Relaxed surfaces of BC3N4Hf8 (R-3m)

Miller indices refer to the conventional cell with roughly a = 6.5 Å, c = 15.8 Å. A slab's termination, or an adsorbate's site, needn't be the most stable one. Unless it was free, the lattice is the bulk crystal's, which may come from another functional.

A (01-12) slab (2 B, 6 C, 16 Hf and 8 N atoms), relaxed in r2SCAN with the first 16 atoms held:
32
Lattice="6.5162 0 0 0 6.5178 0 0 0 21.9357" pbc="T T F"
B 6.501 0 6.137
N 3.266 0 6.323
N 3.264 3.259 6.268
C 6.497 3.259 6.283
Hf 1.635 1.641 6.362
Hf 4.881 1.64 6.387
Hf 1.635 4.876 6.362
Hf 4.881 4.878 6.387
Hf 0.022 3.259 8.547
Hf 0.013 0 8.561
Hf 3.238 0 8.578
C 1.63 1.629 8.563
N 4.888 1.629 8.563
Hf 3.247 3.259 8.564
C 1.63 4.888 8.563
N 4.888 4.888 8.563
Hf 1.648 1.624 10.829
Hf 4.868 1.625 10.832
Hf 1.648 4.894 10.829
Hf 4.868 4.893 10.832
N 0.002 0 10.919
C 3.262 0 10.894
B 3.262 3.259 10.892
N 6.515 3.259 10.915
Hf 6.505 0 13.049
Hf 6.5 3.259 13.041
Hf 3.275 0 13.064
Hf 3.269 3.259 13.11
N 1.614 1.622 13.156
C 4.91 1.625 13.191
N 1.614 4.896 13.156
C 4.91 4.893 13.191

A (01-12) slab (2 B, 6 C, 16 Hf and 8 N atoms), relaxed in r2SCAN with the first 16 atoms held:
32
Lattice="6.5162 0 0 0 6.5178 0 0 0 21.9357" pbc="T T F"
C 4.915 1.625 6.239
C 4.915 4.893 6.239
N 1.615 1.621 6.275
Hf 3.271 3.259 6.332
N 1.615 4.897 6.275
Hf 3.276 0 6.378
Hf 6.509 0 6.391
Hf 6.505 3.259 6.399
N 0.002 0 8.569
C 3.26 0 8.569
Hf 1.638 1.625 8.578
Hf 4.881 1.625 8.561
N 0.002 3.259 8.569
B 3.26 3.259 8.569
Hf 1.638 4.893 8.578
Hf 4.881 4.893 8.561
Hf 3.231 0 10.829
Hf 3.241 3.259 10.842
Hf 0.024 0 10.86
C 1.628 1.628 10.896
N 4.889 1.629 10.915
Hf 0.032 3.259 10.85
C 1.628 4.889 10.896
N 4.889 4.889 10.915
N 3.269 0 13.107
Hf 1.639 1.643 13.08
Hf 4.883 1.641 13.054
C 6.502 3.259 13.148
Hf 1.639 4.875 13.08
Hf 4.883 4.877 13.054
N 3.267 3.259 13.162
B 6.507 0 13.297

A (01-12) slab with H added as an adsorbate (2 B, 6 C, 1 H, 16 Hf and 8 N atoms), relaxed in r2SCAN with the first 16 atoms held:
33
Lattice="6.5162 0 0 0 6.5178 0 0 0 21.9357" pbc="T T F"
C 4.915 1.625 6.239
C 4.915 4.893 6.239
N 1.615 1.621 6.275
Hf 3.271 3.259 6.332
N 1.615 4.897 6.275
Hf 3.276 0 6.378
Hf 6.509 0 6.391
Hf 6.505 3.259 6.399
N 0.002 0 8.569
C 3.26 0 8.569
Hf 1.638 1.625 8.578
Hf 4.881 1.625 8.561
N 0.002 3.259 8.569
B 3.26 3.259 8.569
Hf 1.638 4.893 8.578
Hf 4.881 4.893 8.561
Hf 0.03 0 10.846
Hf 3.226 0 10.828
Hf 0.034 3.259 10.841
Hf 3.241 3.259 10.828
C 1.624 1.628 10.902
N 4.889 1.622 10.928
C 1.624 4.889 10.902
N 4.889 4.896 10.928
Hf 4.854 1.663 13.04
Hf 4.853 4.854 13.04
N 3.264 0 13.096
Hf 1.636 1.658 13.064
C 6.478 3.259 13.144
Hf 1.636 4.859 13.064
N 3.235 3.259 13.172
B 6.48 0 13.363
H 0.82 6.517 14.288

A (01-12) slab with H added as an adsorbate (2 B, 6 C, 1 H, 16 Hf and 8 N atoms), relaxed in r2SCAN with the first 16 atoms held:
33
Lattice="6.5162 0 0 0 6.5178 0 0 0 21.9357" pbc="T T F"
C 4.915 1.625 6.239
C 4.915 4.893 6.239
N 1.615 1.621 6.275
Hf 3.271 3.259 6.332
N 1.615 4.897 6.275
Hf 3.276 0 6.378
Hf 6.509 0 6.391
Hf 6.505 3.259 6.399
N 0.002 0 8.569
C 3.26 0 8.569
Hf 1.638 1.625 8.578
Hf 4.881 1.625 8.561
N 0.002 3.259 8.569
B 3.26 3.259 8.569
Hf 1.638 4.893 8.578
Hf 4.881 4.893 8.561
Hf 0.033 0 10.844
Hf 3.226 0 10.801
Hf 0.042 3.259 10.847
Hf 3.239 3.259 10.838
C 1.627 1.632 10.902
N 4.895 1.631 10.921
C 1.627 4.886 10.902
N 4.895 4.887 10.921
Hf 4.854 1.601 13.023
Hf 4.854 4.917 13.023
N 3.28 0 13.114
Hf 1.673 1.61 13.058
Hf 1.673 4.908 13.058
C 0.001 3.259 13.179
N 3.278 3.259 13.178
B 6.512 0 13.313
H 6.334 3.258 14.282

A (01-12) slab with N added as an adsorbate (2 B, 6 C, 16 Hf and 9 N atoms), relaxed in r2SCAN with the first 16 atoms held:
33
Lattice="6.5162 0 0 0 6.5178 0 0 0 21.9357" pbc="T T F"
C 4.915 1.625 6.239
C 4.915 4.893 6.239
N 1.615 1.621 6.275
Hf 3.271 3.259 6.332
N 1.615 4.897 6.275
Hf 3.276 0 6.378
Hf 6.509 0 6.391
Hf 6.505 3.259 6.399
N 0.002 0 8.569
C 3.26 0 8.569
Hf 1.638 1.625 8.578
Hf 4.881 1.625 8.561
N 0.002 3.259 8.569
B 3.26 3.259 8.569
Hf 1.638 4.893 8.578
Hf 4.881 4.893 8.561
Hf 3.244 0 10.841
Hf 3.279 3.259 10.835
Hf 6.515 0 10.871
C 1.624 1.623 10.884
N 4.903 1.641 10.904
Hf 0.021 3.259 10.852
C 1.624 4.894 10.884
N 4.902 4.876 10.906
Hf 1.691 1.675 13.037
Hf 1.691 4.843 13.037
N 3.182 6.517 13.02
Hf 4.89 1.646 13.145
Hf 4.89 4.871 13.144
C 0.011 3.258 13.159
N 3.298 3.258 13.181
B 0.058 0 13.419
N 5.507 0 14.344
